Relaxed structures from a DFT study of the I2 stacking fault on (0001) in a random hcp Ti0.917Al0.083 alloy

They can include metastable forms and reference structures, such as a clean host or a free molecule. Learned potentials proposed many of the starting structures, and made any amorphous part.

The alloy (Al6Ti66), relaxed in r2SCAN:
72
Lattice="8.7513 -5.0525 0 0 10.1051 0 -1.4585 -0.8421 14.0083" pbc="T T T"
Al 4.387 -2.524 1.133
Ti 0.011 0.004 1.144
Ti 2.953 -0.011 1.134
Ti 4.366 2.561 1.104
Ti 1.495 7.592 1.135
Ti 7.291 -2.567 1.159
Ti 5.832 0.014 1.193
Ti 1.49 2.499 1.189
Ti 7.297 2.556 1.223
Ti -0.028 5.063 1.184
Ti 2.891 5.083 1.162
Ti 5.818 5.072 1.17
Ti 7.342 -4.22 3.507
Ti 2.978 -1.677 3.479
Ti 5.86 -1.68 3.462
Ti 1.46 0.801 3.501
Ti 4.333 0.904 3.501
Al 7.296 0.857 3.496
Ti 5.816 3.332 3.509
Ti -0.046 3.396 3.485
Ti 2.937 3.406 3.492
Ti 1.453 5.879 3.533
Ti 4.382 5.935 3.493
Ti 0.042 8.389 3.509
Ti 4.436 -2.477 5.787
Ti 7.316 -2.541 5.848
Ti -0.021 -0.041 5.847
Ti 5.834 0.057 5.826
Ti 1.448 2.491 5.8
Al 7.304 2.498 5.803
Ti 5.871 5.033 5.824
Ti 0.023 5.084 5.844
Ti 2.91 5.06 5.845
Ti 1.54 7.564 5.829
Ti 2.911 -0.028 5.861
Ti 4.34 2.511 5.872
Ti 5.905 -1.667 8.144
Ti 7.268 0.865 8.112
Ti 5.832 3.348 8.106
Ti 2.872 3.409 8.139
Al 1.457 5.918 8.14
Ti 4.372 5.928 8.117
Ti -0.069 8.368 8.124
Ti 7.303 -4.194 8.187
Ti 2.939 -1.709 8.183
Ti 1.483 0.794 8.164
Ti 4.35 0.772 8.197
Ti 0.05 3.364 8.154
Ti 4.464 -2.503 10.488
Ti 7.305 -2.494 10.512
Ti 0.009 -0.049 10.47
Al 2.909 -0.019 10.505
Ti 5.845 -0.048 10.492
Ti 1.459 2.485 10.488
Ti 4.335 2.522 10.474
Ti 7.203 2.51 10.476
Ti 5.795 5.003 10.459
Ti 0.064 5.082 10.455
Ti 2.903 5.151 10.46
Ti 1.421 7.586 10.459
Ti 7.268 -4.198 12.803
Ti 2.901 -1.689 12.814
Ti 1.445 0.822 12.813
Ti 4.363 0.835 12.833
Ti 7.28 0.817 12.828
Ti 2.894 3.394 12.766
Ti 1.457 5.923 12.799
Ti 4.382 5.905 12.804
Ti -0.093 8.412 12.785
Al 5.834 -1.678 12.854
Ti -0.018 3.382 12.855
Ti 5.783 3.355 12.856

The alloy (Al6Ti66, net moment 0.3 μB), relaxed in r2SCAN:
72
Lattice="8.7513 -5.0525 0 0 10.1051 0 0 -1.6842 14.0174" pbc="T T T"
Ti 7.293 -4.216 1.14
Al 5.832 -1.673 1.131
Ti 8.75 -1.681 1.089
Ti 4.356 0.84 1.127
Ti 7.3 0.85 1.136
Ti 1.44 0.879 1.141
Ti 2.962 3.36 1.077
Ti 4.421 5.913 1.135
Ti 0.014 8.447 1.14
Ti 2.942 -1.662 1.159
Ti 5.859 3.333 1.193
Ti 1.51 5.919 1.172
Ti 8.729 -5.003 3.486
Ti 4.361 -2.547 3.479
Ti 7.304 -2.493 3.456
Ti 2.844 0.011 3.522
Ti 5.783 -0.01 3.473
Ti 4.374 2.501 3.483
Ti 7.297 2.488 3.508
Ti 1.443 2.59 3.457
Ti 2.965 5.029 3.482
Al 0.019 5.058 3.472
Ti 1.478 7.574 3.514
Ti 5.855 5.007 3.56
Ti 5.881 -3.289 5.797
Ti 1.421 -0.869 5.843
Ti 4.354 -0.89 5.83
Ti 7.293 -0.783 5.814
Ti 0.011 1.678 5.833
Ti 2.896 1.651 5.814
Ti 1.487 4.242 5.837
Ti 4.343 4.183 5.836
Ti 7.336 4.193 5.844
Al 0.009 6.709 5.811
Ti 3.023 6.715 5.836
Ti 5.775 1.659 5.863
Ti 8.715 0.021 8.129
Ti 7.281 2.492 8.12
Al 2.908 5.073 8.143
Ti 5.811 5.094 8.133
Ti 1.384 7.527 8.148
Ti 4.39 -2.549 8.198
Ti 7.362 -2.516 8.169
Ti 2.948 -0.055 8.19
Ti 5.797 -0.076 8.19
Ti 0.016 0.029 8.203
Ti 1.502 2.515 8.175
Ti 4.327 2.57 8.178
Ti 1.49 4.241 10.444
Ti 7.249 4.164 10.434
Ti 5.918 -3.355 10.514
Ti 1.483 -0.899 10.463
Al 4.38 -0.863 10.501
Ti 7.292 -0.874 10.496
Ti 2.937 1.644 10.508
Ti 0.007 1.708 10.521
Ti 5.783 1.68 10.459
Ti 8.681 1.674 10.474
Ti 4.357 4.29 10.457
Ti 2.888 6.746 10.46
Ti 4.383 -2.503 12.804
Al 7.268 -2.513 12.834
Ti 0.012 -0.039 12.769
Ti 2.91 -0.042 12.804
Ti 5.77 0.066 12.803
Ti 7.258 2.508 12.828
Ti 1.436 2.569 12.829
Ti 4.419 2.601 12.834
Ti 0 5.009 12.832
Ti 2.887 5.058 12.784
Ti 5.889 5.097 12.803
Ti 1.445 7.556 12.839

The alloy (Al6Ti66), relaxed in r2SCAN:
72
Lattice="8.7513 -5.0525 0 0 10.1051 0 1.4585 -0.8421 14.0087" pbc="T T T"
Ti 8.7 -1.784 1.101
Ti 2.98 -1.688 1.103
Al 5.851 -1.661 1.133
Ti 1.472 0.828 1.15
Ti 4.381 0.881 1.113
Ti 7.271 0.85 1.138
Ti 2.908 3.376 1.121
Ti 5.788 3.427 1.126
Ti 4.337 5.936 1.142
Ti 7.34 5.857 1.144
Ti 8.721 3.315 1.178
Ti 1.428 5.933 1.175
Ti 7.327 -0.81 3.425
Ti 1.431 4.165 3.428
Ti 1.483 9.238 3.445
Ti 8.804 -3.439 3.517
Ti 5.827 -3.337 3.451
Ti 4.43 -0.811 3.457
Ti 2.95 1.68 3.468
Ti 5.886 1.746 3.484
Al 8.741 1.683 3.493
Ti 4.334 4.244 3.505
Ti 7.261 4.238 3.476
Ti 2.888 6.72 3.491
Ti 7.326 -2.484 5.78
Ti 5.81 -0.057 5.846
Ti 2.887 -0.045 5.79
Ti 8.759 0.006 5.809
Ti 4.407 2.46 5.825
Ti 7.29 2.523 5.847
Ti 1.491 2.554 5.81
Ti 5.846 5.057 5.795
Al 1.445 7.572 5.807
Ti 4.364 7.571 5.796
Ti 8.769 -5.018 5.901
Ti 2.957 5.007 5.868
Ti 8.829 -1.667 8.14
Ti 8.749 3.333 8.122
Ti 5.821 3.415 8.146
Ti 1.441 5.932 8.15
Al 4.382 5.915 8.137
Ti 7.28 -4.153 8.157
Ti 5.865 -1.691 8.178
Ti 4.399 0.762 8.183
Ti 7.243 0.798 8.193
Ti 1.5 0.894 8.211
Ti 2.963 3.356 8.185
Ti 2.835 8.394 8.16
Ti 4.354 -2.511 10.448
Ti 7.374 -2.515 10.534
Ti 2.941 -0.052 10.495
Al 5.837 -0.022 10.504
Ti 8.745 -0.037 10.501
Ti 4.392 2.486 10.516
Ti 7.238 2.519 10.48
Ti 1.458 2.551 10.533
Ti 8.717 5.009 10.468
Ti 2.949 5.09 10.464
Ti 5.825 5.129 10.467
Ti 1.389 7.559 10.499
Ti 7.35 -4.18 12.826
Ti 5.85 -1.654 12.804
Al 8.728 -1.676 12.837
Ti 1.459 0.803 12.771
Ti 4.379 0.827 12.803
Ti 7.24 0.891 12.803
Ti 2.888 3.399 12.819
Ti 5.828 3.441 12.806
Ti 8.73 3.354 12.804
Ti 1.443 5.853 12.838
Ti 4.354 5.915 12.768
Ti 2.89 8.378 12.832

The alloy (Al6Ti66, net moment 0.1 μB), relaxed in r2SCAN:
72
Lattice="8.7513 -5.0525 0 0 10.1051 0 -1.4585 0.8421 14.021" pbc="T T T"
Ti 2.983 -1.669 1.109
Al 5.849 -1.644 1.112
Ti 1.47 0.827 1.1
Ti 4.374 0.891 1.101
Ti 7.264 0.858 1.149
Ti -0.048 3.309 1.104
Ti 5.799 3.427 1.114
Ti 1.465 5.943 1.129
Ti 4.361 5.962 1.09
Ti 7.324 -4.223 1.164
Ti 2.888 3.38 1.152
Ti -0.009 8.387 1.198
Ti 5.824 -3.342 3.418
Ti 7.318 -0.884 3.412
Ti 2.921 6.73 3.447
Ti 4.437 -0.806 3.471
Ti 2.928 1.649 3.472
Ti 0.046 1.7 3.46
Ti 5.77 1.743 3.45
Ti 7.281 4.145 3.469
Ti 1.398 4.222 3.492
Ti 4.371 4.251 3.461
Al -0.013 6.731 3.477
Ti 1.459 9.204 3.476
Ti 7.251 0.824 5.737
Ti 2.96 -1.665 5.785
Ti 5.863 -1.707 5.776
Ti 1.452 0.835 5.771
Ti 2.905 3.386 5.807
Ti 5.838 3.362 5.848
Ti 7.319 5.836 5.784
Ti 1.458 5.902 5.777
Ti 4.403 5.887 5.771
Al 0.007 8.4 5.794
Ti 4.358 0.84 5.871
Ti 0.018 3.362 5.883
Ti 4.348 -2.49 8.143
Ti 5.921 -0.009 8.121
Ti 7.304 2.506 8.121
Ti 2.864 5.113 8.12
Al 1.465 7.595 8.106
Ti 7.284 -2.557 8.16
Ti 2.969 0.003 8.225
Ti 1.487 2.452 8.176
Ti 4.379 2.544 8.184
Ti 0.037 4.998 8.226
Ti 5.768 5.076 8.175
Ti -0.062 10.081 8.161
Ti 0.042 6.789 10.436
Ti 1.451 9.266 10.429
Ti 7.288 -0.847 10.528
Ti 0.022 1.621 10.478
Ti 5.87 1.632 10.483
Al 2.932 1.669 10.501
Ti 1.489 4.18 10.545
Ti 4.317 4.225 10.517
Ti 7.213 4.172 10.528
Ti 5.805 6.699 10.478
Ti 2.915 6.793 10.472
Ti 4.461 -0.843 10.559
Ti 7.294 -2.561 12.791
Ti 4.45 -2.499 12.838
Ti 2.916 0.028 12.821
Al 5.814 0.019 12.847
Ti 1.473 2.527 12.817
Ti 4.341 2.564 12.81
Ti 1.441 7.614 12.756
Ti 7.27 2.482 12.869
Ti -0.024 5.086 12.87
Ti 2.897 5.118 12.85
Ti 5.828 5.058 12.857
Ti -0.021 10.052 12.853

The alloy (Al6Ti66), relaxed in r2SCAN:
72
Lattice="8.7513 -5.0525 0 0 10.1051 0 0 1.6842 14.0055" pbc="T T T"
Al 5.859 -1.657 1.11
Ti 8.71 -1.746 1.123
Ti 1.475 0.818 1.146
Ti 4.38 0.891 1.123
Ti 5.807 3.426 1.145
Ti 4.364 5.952 1.143
Ti 2.984 8.427 1.142
Ti 7.276 0.852 1.182
Ti 8.733 3.336 1.212
Ti 2.891 3.394 1.152
Ti 1.454 5.941 1.166
Ti 7.321 5.864 1.176
Ti 4.44 -0.816 3.428
Ti 7.323 -0.843 3.407
Ti 2.927 1.659 3.45
Ti 1.41 4.23 3.45
Ti 5.843 6.774 3.428
Ti 0.049 1.688 3.474
Ti 5.796 1.74 3.473
Al 8.75 1.686 3.501
Ti 4.384 4.245 3.474
Ti 7.296 4.152 3.491
Ti 2.931 6.722 3.49
Ti 1.482 9.197 3.473
Ti 5.895 -1.648 5.73
Ti 1.449 0.815 5.801
Ti 4.362 0.819 5.827
Ti 7.271 0.89 5.831
Ti 2.898 3.339 5.758
Ti 0.006 3.383 5.823
Ti 1.498 5.927 5.8
Ti 4.374 5.885 5.825
Ti 7.33 5.881 5.771
Al 0.017 8.399 5.802
Ti 3.001 8.383 5.782
Ti 5.794 3.353 5.859
Ti 4.376 -0.909 8.115
Ti 2.901 1.702 8.125
Ti 8.725 1.681 8.12
Ti 7.34 4.208 8.109
Ti 1.432 4.27 8.142
Ti 5.829 6.716 8.093
Ti 1.473 9.275 8.125
Ti 7.265 -0.831 8.153
Ti 0.019 1.716 8.157
Ti 5.802 1.657 8.175
Ti 4.336 4.218 8.163
Al 2.917 6.726 8.151
Ti 7.259 -2.587 10.454
Ti 5.81 -0.027 10.528
Ti 8.685 -0.025 10.52
Ti 2.918 0.055 10.484
Ti 1.466 2.528 10.481
Al 4.363 2.53 10.473
Ti 7.306 2.51 10.487
Ti 2.924 5.041 10.485
Ti 5.84 4.988 10.474
Ti 1.482 7.592 10.467
Ti 4.387 7.558 10.469
Ti 0.016 10.077 10.487
Ti 5.878 -1.673 12.814
Ti 8.743 -1.732 12.806
Ti 4.37 0.901 12.824
Al 7.265 0.85 12.831
Ti 2.92 3.382 12.802
Ti 5.788 3.407 12.818
Ti 1.433 5.924 12.816
Ti 4.362 5.95 12.833
Ti 7.287 5.875 12.817
Ti 0 8.383 12.839
Ti 2.913 8.437 12.777
Ti 1.432 0.797 12.859

The alloy (Al6Ti66), relaxed in r2SCAN:
72
Lattice="8.7513 -5.0525 0 0 10.1051 0 1.4585 0.8421 14.0073" pbc="T T T"
Ti 8.703 -1.752 1.147
Al 5.854 -1.671 1.128
Ti 1.492 0.807 1.127
Ti 2.895 3.361 1.128
Ti 5.816 3.43 1.119
Ti 4.347 5.926 1.132
Ti 2.977 8.416 1.099
Ti 7.284 0.846 1.191
Ti 4.382 0.883 1.168
Ti 8.75 3.344 1.172
Ti 1.451 5.931 1.171
Ti 7.328 5.85 1.206
Ti 7.319 -0.837 3.414
Ti 8.808 -3.378 3.503
Ti 4.433 -0.824 3.458
Ti 2.916 1.653 3.493
Ti 5.793 1.74 3.504
Al 8.759 1.692 3.496
Ti 7.295 4.143 3.508
Ti 1.418 4.242 3.459
Ti 4.382 4.247 3.465
Ti 2.93 6.728 3.515
Ti 5.857 6.764 3.464
Ti 1.491 9.202 3.469
Ti 5.902 -1.64 5.74
Ti 2.888 3.344 5.737
Ti 8.777 -1.686 5.807
Ti 1.429 0.795 5.806
Ti 4.376 0.814 5.846
Ti 7.286 0.907 5.801
Ti 5.798 3.348 5.834
Al 8.764 3.337 5.783
Ti 1.482 5.921 5.82
Ti 4.377 5.917 5.813
Ti 7.322 5.88 5.798
Ti 2.995 8.406 5.789
Ti 4.38 -0.862 8.143
Ti 7.377 -0.804 8.118
Ti 2.946 1.643 8.131
Ti 8.699 1.721 8.118
Ti 1.501 4.199 8.145
Ti 4.325 4.234 8.085
Ti 7.296 4.229 8.096
Al 2.9 6.755 8.135
Ti 5.829 6.774 8.108
Ti 1.396 9.225 8.09
Ti 8.761 -3.323 8.176
Ti 5.814 1.601 8.189
Ti 1.465 0.838 10.449
Ti 2.96 3.299 10.442
Ti 5.813 3.353 10.435
Ti 8.701 3.443 10.429
Ti 4.328 5.893 10.43
Ti 2.882 8.422 10.438
Ti 5.826 -1.655 10.45
Ti 8.762 -1.665 10.527
Al 4.368 0.815 10.503
Ti 7.276 0.842 10.532
Ti 1.456 5.902 10.459
Ti 7.271 5.946 10.488
Ti 2.928 -0.035 12.799
Ti 5.842 0.005 12.816
Al 8.739 0.018 12.821
Ti 1.447 2.522 12.847
Ti 4.407 2.504 12.816
Ti 7.325 2.582 12.829
Ti 2.868 5.017 12.806
Ti 5.801 5.048 12.765
Ti 8.761 5.094 12.805
Ti 4.316 7.504 12.799
Ti 1.429 7.555 12.822
Ti 7.284 -2.515 12.85

The alloy (Al6Ti66), relaxed in r2SCAN:
72
Lattice="8.7496 -5.0516 0 0 10.1031 0 -1.4583 -0.8419 14.0173" pbc="T T T"
Ti 4.385 -2.557 1.14
Ti 7.328 -2.505 1.135
Al 4.357 2.526 1.135
Ti 5.823 5.065 1.127
Ti 1.446 7.588 1.119
Ti 0.009 0.003 1.214
Ti 2.925 -0.002 1.186
Ti 5.832 0.044 1.221
Ti 1.475 2.501 1.153
Ti 7.259 2.546 1.15
Ti 2.884 5.023 1.201
Ti -0.016 5.081 1.157
Ti 7.286 -4.195 3.514
Ti 2.942 -1.745 3.47
Ti 5.872 -1.722 3.483
Ti 1.403 0.813 3.548
Ti 4.368 0.838 3.496
Ti 7.333 0.842 3.548
Ti 2.933 3.324 3.512
Ti 5.768 3.324 3.467
Ti 0.046 3.42 3.46
Ti 1.47 5.933 3.532
Al 4.386 5.871 3.48
Ti -0.021 8.444 3.506
Ti 4.472 -2.571 5.791
Ti 7.377 -2.502 5.833
Ti 2.9 -0.062 5.819
Al -0.016 -0.016 5.838
Ti 1.445 2.483 5.832
Ti 4.338 2.47 5.809
Ti 7.24 2.567 5.822
Ti 5.815 5.022 5.805
Ti 5.855 -0.015 5.86
Ti 0.052 5.083 5.861
Ti 2.931 5.088 5.869
Ti 1.445 7.593 5.857
Ti 7.294 -4.242 8.136
Ti 2.994 -1.692 8.121
Ti 4.355 0.838 8.135
Ti 5.799 3.341 8.138
Ti 0.021 3.381 8.147
Ti -0.005 8.412 8.136
Ti 5.866 -1.691 8.151
Ti 1.441 0.806 8.15
Ti 7.338 0.877 8.17
Ti 2.877 3.379 8.151
Al 1.483 5.903 8.17
Ti 4.365 5.919 8.168
Ti 4.367 -2.526 10.489
Ti 7.317 -2.506 10.453
Ti -0.008 -0.01 10.475
Ti 2.916 -0.004 10.509
Ti 5.82 0.012 10.492
Ti 1.445 2.511 10.528
Ti 4.37 2.508 10.468
Ti 7.282 2.571 10.507
Ti 0.051 5.026 10.491
Ti 5.769 5.042 10.459
Al 2.911 5.074 10.493
Ti 1.442 7.603 10.467
Ti 7.262 -4.199 12.795
Ti 2.904 -1.697 12.835
Ti 5.78 -1.678 12.825
Ti 1.458 0.874 12.831
Ti 4.372 0.887 12.83
Ti 7.289 0.851 12.81
Ti -0.084 3.38 12.846
Ti 2.914 3.385 12.838
Ti 5.871 3.39 12.838
Ti 1.456 5.894 12.796
Al 4.371 5.889 12.843
Ti 0.037 8.44 12.845

The alloy (Al6Ti66), relaxed in r2SCAN:
72
Lattice="8.7496 -5.0516 0 0 10.1031 0 0 -1.6839 14.0176" pbc="T T T"
Ti 7.289 -4.207 1.129
Ti 5.823 -1.661 1.094
Ti 8.749 -1.663 1.15
Ti 7.285 0.872 1.118
Ti 2.906 3.352 1.098
Al 5.82 3.363 1.144
Ti 4.376 5.898 1.1
Ti 0.002 8.389 1.13
Ti 2.892 -1.67 1.189
Ti 1.412 0.839 1.171
Ti 4.36 0.878 1.177
Ti 1.503 5.896 1.197
Ti 4.406 -2.586 3.454
Ti 7.308 -2.569 3.475
Ti 5.821 -0.087 3.492
Ti 0.018 0.038 3.539
Ti 2.919 0.011 3.51
Ti 8.712 0.022 3.488
Ti 4.361 2.532 3.505
Ti 7.236 2.497 3.484
Ti 1.499 2.6 3.459
Al 5.833 5.039 3.461
Ti 1.41 7.607 3.508
Ti 2.9 5.126 3.571
Ti 5.913 -3.395 5.796
Ti 4.379 -0.902 5.835
Al 1.456 -0.838 5.826
Ti 7.312 -0.836 5.848
Ti 5.772 1.628 5.828
Ti 2.911 1.681 5.812
Ti 8.692 1.737 5.81
Ti 4.406 4.238 5.849
Ti 7.273 4.206 5.787
Ti 1.489 4.272 5.847
Ti 0.082 1.726 5.861
Ti 2.925 6.767 5.893
Ti 2.9 -0.027 8.146
Ti 1.469 7.57 8.145
Ti 8.737 -5.095 8.156
Ti 4.453 -2.529 8.165
Ti 7.316 -2.526 8.17
Ti 5.828 0.004 8.178
Ti 1.478 2.544 8.17
Ti 4.333 2.535 8.183
Ti 7.252 2.51 8.159
Ti 0.057 5.084 8.175
Al 2.948 5.058 8.177
Ti 5.827 5.077 8.165
Ti 1.431 -0.861 10.445
Ti 5.827 -3.376 10.505
Ti 4.372 -0.857 10.486
Ti 7.312 -0.846 10.479
Ti 0.03 1.681 10.469
Ti 2.916 1.663 10.494
Ti 5.833 1.666 10.492
Ti 8.73 1.706 10.482
Ti 1.531 4.18 10.486
Al 4.375 4.236 10.491
Ti 7.222 4.179 10.475
Ti 2.908 6.75 10.489
Ti 8.708 -5.046 12.816
Ti 7.297 -2.551 12.797
Ti 4.336 -2.498 12.847
Ti 2.866 -0.023 12.787
Ti 5.818 0.004 12.817
Ti 1.452 2.528 12.837
Ti 4.427 2.516 12.823
Ti 0.063 5.02 12.788
Al 5.823 5.041 12.823
Ti 2.952 5.081 12.812
Ti 1.435 7.582 12.833
Ti 7.274 2.461 12.852

The alloy (Al6Ti66), relaxed in r2SCAN:
72
Lattice="8.7496 -5.0516 0 0 10.1031 0 1.4583 -0.8419 14.0162" pbc="T T T"
Ti 7.248 -4.136 1.116
Ti 8.825 -1.654 1.127
Ti 2.841 -1.637 1.149
Ti 1.381 0.834 1.126
Ti 7.317 0.864 1.104
Al 5.829 3.392 1.141
Ti 4.408 5.956 1.101
Ti 5.806 -1.711 1.152
Ti 4.357 0.853 1.157
Ti 2.952 3.349 1.176
Ti 8.722 3.347 1.153
Ti 1.521 5.883 1.151
Ti 8.693 -3.353 3.43
Ti 5.869 1.719 3.41
Ti 4.379 -0.885 3.502
Ti 7.28 -0.844 3.454
Ti 2.866 1.633 3.467
Ti 8.796 1.646 3.479
Ti 1.464 4.178 3.537
Ti 4.361 4.179 3.501
Ti 7.306 4.221 3.491
Ti 2.968 6.686 3.477
Al 5.825 6.731 3.491
Ti 1.442 9.242 3.487
Ti 4.393 -2.519 5.833
Ti 7.319 -2.508 5.794
Al 2.923 -0.021 5.804
Ti 5.823 0.032 5.815
Ti 1.478 2.499 5.836
Ti 4.362 2.493 5.794
Ti 7.27 2.542 5.782
Ti 1.449 7.598 5.815
Ti 8.747 0.016 5.853
Ti 2.902 5.024 5.869
Ti 8.779 5.029 5.851
Ti 5.816 5.07 5.86
Ti 8.761 -1.704 8.146
Ti 5.795 3.377 8.146
Al 4.388 5.904 8.145
Ti 2.915 8.412 8.132
Ti 7.269 -4.163 8.184
Ti 5.91 -1.681 8.159
Ti 1.471 0.802 8.155
Ti 4.357 0.814 8.157
Ti 7.272 0.861 8.164
Ti 8.718 3.334 8.173
Ti 2.926 3.367 8.184
Ti 1.495 5.915 8.199
Ti 4.385 -2.514 10.47
Ti 7.286 -2.528 10.534
Ti 2.902 -0.013 10.453
Ti 5.839 -0.003 10.517
Ti 8.755 -0.005 10.505
Ti 1.479 2.547 10.486
Ti 4.378 2.507 10.524
Ti 7.297 2.511 10.507
Ti 2.999 5.035 10.508
Ti 8.682 5.023 10.492
Al 5.838 5.073 10.487
Ti 1.435 7.603 10.512
Ti 8.747 -1.713 12.819
Ti 4.325 0.835 12.811
Ti 1.403 0.86 12.765
Ti 7.282 0.877 12.835
Ti 2.928 3.368 12.833
Ti 5.867 3.38 12.819
Ti 1.517 5.872 12.794
Al 7.278 5.89 12.826
Ti 4.426 5.953 12.775
Ti 2.897 8.426 12.795
Ti 5.802 -1.659 12.858
Ti 8.743 3.331 12.85

The alloy (Al6Ti66), relaxed in r2SCAN:
72
Lattice="8.7496 -5.0516 0 0 10.1031 0 -1.4583 0.8419 14.0158" pbc="T T T"
Ti 7.257 -4.14 1.124
Ti 5.807 -1.726 1.134
Ti 2.833 -1.634 1.14
Ti 1.375 0.841 1.149
Ti 7.307 0.868 1.122
Ti 0.081 3.383 1.141
Ti 2.964 3.353 1.149
Al 5.82 3.391 1.133
Ti 1.499 5.913 1.125
Ti 4.396 5.944 1.112
Ti -0.045 8.386 1.145
Ti 4.354 0.864 1.154
Ti 7.304 -0.895 3.442
Ti 5.818 1.7 3.435
Ti 4.378 -0.895 3.453
Ti 1.404 -0.796 3.508
Ti -0.013 1.698 3.484
Ti 2.823 1.674 3.486
Ti 4.387 4.141 3.476
Ti 7.231 4.157 3.451
Ti 1.523 4.29 3.481
Ti 0.049 6.726 3.497
Al 5.834 6.715 3.458
Ti 2.924 6.788 3.485
Ti 7.262 0.79 5.738
Ti 7.323 -4.216 5.766
Ti 5.814 -1.729 5.801
Ti 2.886 -1.642 5.827
Ti 4.337 0.825 5.776
Al 1.445 0.861 5.837
Ti 5.855 3.296 5.823
Ti 0.05 3.394 5.802
Ti 4.416 5.853 5.765
Ti -0.031 8.427 5.794
Ti 2.926 3.369 5.854
Ti 1.487 5.915 5.85
Ti 5.801 0.002 8.101
Ti -0.015 5.032 8.126
Ti 5.89 5.049 8.094
Ti 4.358 -2.507 8.181
Ti 7.234 -2.518 8.177
Ti 2.938 0.055 8.178
Ti 7.351 2.501 8.181
Ti 1.456 2.555 8.182
Ti 4.43 2.563 8.195
Ti 2.931 5.046 8.168
Al 1.468 7.578 8.156
Ti 0.014 10.089 8.151
Ti 1.462 -0.838 10.48
Ti 4.391 -0.836 10.516
Ti 7.301 -0.806 10.464
Ti 0.001 1.669 10.469
Ti 2.916 1.706 10.5
Ti 5.841 1.65 10.509
Ti 1.446 4.169 10.536
Ti 4.416 4.188 10.505
Ti 7.27 4.232 10.491
Ti 0.09 6.701 10.515
Ti 5.776 6.682 10.477
Al 2.928 6.753 10.492
Ti 7.241 -2.503 12.805
Ti 7.336 2.512 12.803
Ti 0.003 5.044 12.841
Ti 2.951 5.056 12.827
Ti 1.52 7.626 12.791
Al 4.365 7.564 12.831
Ti -0.037 10.106 12.825
Ti 2.892 0.023 12.863
Ti 5.837 -0.034 12.855
Ti 1.409 2.505 12.851
Ti 4.361 2.553 12.867
Ti 5.835 5.005 12.855

The alloy (Al6Ti66), relaxed in r2SCAN:
72
Lattice="8.7496 -5.0516 0 0 10.1031 0 0 1.6839 14.0146" pbc="T T T"
Ti 5.798 -1.718 1.136
Ti 7.31 0.876 1.142
Ti 2.97 3.355 1.143
Al 5.818 3.387 1.136
Ti 1.502 5.916 1.135
Ti 4.406 5.933 1.134
Ti 1.389 0.851 1.165
Ti 4.35 0.851 1.176
Ti 8.709 3.341 1.16
Ti 0.08 3.384 1.175
Ti 7.267 5.962 1.15
Ti 2.843 8.473 1.175
Ti 7.305 -0.876 3.425
Ti 5.815 1.694 3.442
Ti 7.218 4.174 3.436
Ti 8.728 -3.35 3.526
Ti 4.397 -0.902 3.477
Ti 2.839 1.653 3.483
Ti 4.397 4.192 3.466
Ti 1.513 4.271 3.455
Ti 0.028 6.72 3.482
Al 5.839 6.722 3.458
Ti 2.94 6.794 3.493
Ti 1.412 9.3 3.481
Ti 5.958 -1.737 5.788
Al 1.427 0.836 5.815
Ti 4.353 0.787 5.814
Ti 7.277 0.813 5.788
Ti 2.867 3.319 5.759
Ti 5.813 3.285 5.794
Ti 0.064 3.442 5.801
Ti 8.665 3.418 5.764
Ti 7.22 5.83 5.8
Ti 1.512 5.936 5.813
Ti 4.361 5.967 5.812
Ti 2.881 8.431 5.854
Ti 4.328 4.151 8.041
Ti 8.72 -3.348 8.127
Ti 4.42 -0.88 8.15
Ti 2.905 1.618 8.126
Ti 5.839 6.717 8.147
Ti 0.034 6.777 8.112
Ti 1.417 9.267 8.083
Ti 7.361 -0.816 8.152
Ti 5.833 1.625 8.169
Ti 7.204 4.195 8.18
Ti 1.505 4.272 8.166
Al 2.931 6.743 8.156
Ti 4.369 2.552 10.439
Ti 0.018 10.096 10.434
Ti 7.277 -2.566 10.488
Ti 5.796 -0.025 10.53
Ti 2.9 0.065 10.516
Ti 7.315 2.48 10.516
Ti 1.442 2.56 10.46
Ti 0.007 5.066 10.51
Ti 2.956 5.07 10.502
Ti 1.499 7.595 10.479
Al 4.391 7.572 10.491
Ti 5.888 4.986 10.56
Al 5.836 -1.698 12.838
Ti 8.715 -1.654 12.828
Ti 1.413 0.849 12.814
Ti 2.893 3.367 12.798
Ti 1.472 5.888 12.835
Ti 4.423 5.91 12.81
Ti 0.071 8.416 12.782
Ti 2.998 8.462 12.807
Ti 7.309 0.806 12.859
Ti 4.349 0.888 12.858
Ti 5.809 3.371 12.856
Ti 7.321 5.821 12.856
